Relaxed structures: WTeSe on SnSe

In the stack, the two sheets are strained by up to about 3% to share a cell.

The stack (Se31Sn16Te15W15), relaxed in r2SCAN+rVV10:
77
Lattice="12.2934 0 0 0.6775 12.2747 0 0 0 23.7301" pbc="T T F"
Sn 3.204 0.126 7.004
Sn 9.348 0.118 7.013
Sn 0.302 3.191 7.002
Sn 6.447 3.19 7.009
Sn 3.54 6.261 7.01
Sn 9.689 6.258 6.991
Sn 0.633 9.326 7.014
Sn 6.783 9.33 6.992
Se 3.116 2.948 7.246
Se 9.259 2.938 7.229
Se 6.353 6.013 7.214
Se 12.503 6.009 7.227
Se 3.443 9.082 7.235
Se 9.592 9.078 7.212
Se 12.835 12.144 7.248
Se 6.691 12.154 7.233
Se 12.355 2.94 9.674
Se 6.202 2.961 9.689
Se 3.294 6.026 9.69
Se 9.443 6.007 9.657
Se 6.516 9.102 9.66
Se 12.663 9.075 9.695
Se 9.763 12.146 9.694
Se 3.621 12.171 9.676
Sn 0.134 0.124 9.926
Sn 6.262 0.12 9.911
Sn 3.371 3.188 9.925
Sn 9.534 3.182 9.9
Sn 0.462 6.244 9.906
Sn 6.617 6.265 9.881
Sn 3.702 9.343 9.907
Sn 9.838 9.312 9.894
Se 10.721 0.72 13.246
Se 1.747 1.531 13.239
Se 11.713 3.996 13.246
Se 1.432 10.536 13.243
Se 4.755 11.344 13.243
Se 5.069 2.344 13.25
Se 8.389 3.174 13.261
Se 2.745 4.803 13.251
Se 6.066 5.615 13.269
Se 9.395 6.45 13.258
Se 0.428 7.269 13.263
Se 3.754 8.07 13.256
Se 7.08 8.894 13.256
Se 10.406 9.723 13.272
Se 8.08 12.171 13.263
W 0.315 0.174 14.866
W 3.634 0.986 14.863
W 6.956 1.812 14.876
W 10.283 2.631 14.87
W 1.31 3.445 14.864
W 4.629 4.256 14.876
W 7.96 5.086 14.879
W 11.283 5.906 14.874
W 2.314 6.715 14.876
W 5.64 7.537 14.877
W 8.962 8.359 14.88
W 12.295 9.182 14.88
W 3.316 9.991 14.868
W 6.638 10.809 14.872
W 9.968 11.639 14.88
Te 10.726 0.72 16.736
Te 1.75 1.533 16.727
Te 5.068 2.344 16.735
Te 8.397 3.17 16.737
Te 11.72 3.988 16.731
Te 2.744 4.801 16.735
Te 6.07 5.621 16.738
Te 9.398 6.444 16.74
Te 0.428 7.262 16.738
Te 3.75 8.079 16.734
Te 7.073 8.899 16.739
Te 10.401 9.72 16.739
Te 1.434 10.54 16.735
Te 4.749 11.352 16.73
Te 8.074 12.171 16.736
